Relaxed crystal structures

AlP (P6cc), relaxed in r2SCAN:
{"group": "P6cc", "cell": {"a": 10.512, "c": 6.336}, "sites": [["Al", "12d", 0.461, 0.3405, 0], ["P", "12d", 0.4456, 0.3211, 0.3724]]}

AlP (Pbca), relaxed in r2SCAN:
{"group": "Pbca", "cell": {"a": 7.727, "b": 6.75, "c": 6.577}, "sites": [["Al", "8c", 0.1318, 0.0866, 0.3312], ["P", "8c", 0.8667, 0.9087, 0.3059]]}

AlP (I-43d), relaxed in r2SCAN:
{"group": "I-43d", "cell": {"a": 7.8}, "sites": [["Al", "12a", 0.375, 0, 0.25], ["P", "12b", 0.875, 0, 0.25]]}

AlP (P63), relaxed in r2SCAN:
{"group": "P6_3", "cell": {"a": 10.277, "c": 6.504}, "sites": [["Al", "6c", 0.1853, 0.2332, 0.175], ["Al", "6c", 0.6132, 0.515, 0.3395], ["Al", "2b", "1/3", "2/3", 0.3376], ["P", "6c", 0.8144, 0.7664, 0.3084], ["P", "6c", 0.3867, 0.4844, 0.2071], ["P", "2b", "1/3", "2/3", 0.7036]]}

AlP (Fd-3), relaxed in r2SCAN:
{"group": "Fd-3", "origin": 2, "cell": {"a": 18.728}, "sites": [["Al", "96g", -0.0517, 0.0405, 0.1182], ["P", "96g", -0.0533, 0.1347, 0.0304]]}

AlP (R-3), relaxed in r2SCAN:
{"group": "R-3", "cell": {"a": 15.909, "c": 3.822}, "sites": [["Al", "18f", 0.2535, 0.052, 0.2257], ["P", "18f", 0.242, 0.1945, 0.2635]]}

AlP (P63cm), relaxed in r2SCAN:
{"group": "P6_3cm", "cell": {"a": 14.299, "c": 6.296}, "sites": [["Al", "6c", 0.4362, 0, 0], ["Al", "12d", 0.514, 0.1769, 0.497], ["P", "6c", 0.4002, 0, 0.3682], ["P", "12d", 0.5045, 0.1786, 0.8707]]}

Al4Si3P8 (P3m1), relaxed in r2SCAN:
{"group": "P3m1", "cell": {"a": 7.458, "c": 6.187}, "sites": [["Al", "3d", 0.5094, 0.4906, 0], ["Al", "1b", "1/3", "2/3", 0.5339], ["Si", "3d", 0.8357, 0.1643, 0.5477], ["P", "1a", 0, 0, 0.3809], ["P", "3d", 0.506, 0.494, 0.3974], ["P", "1b", "1/3", "2/3", 0.9101], ["P", "3d", 0.851, 0.149, 0.9017]]}
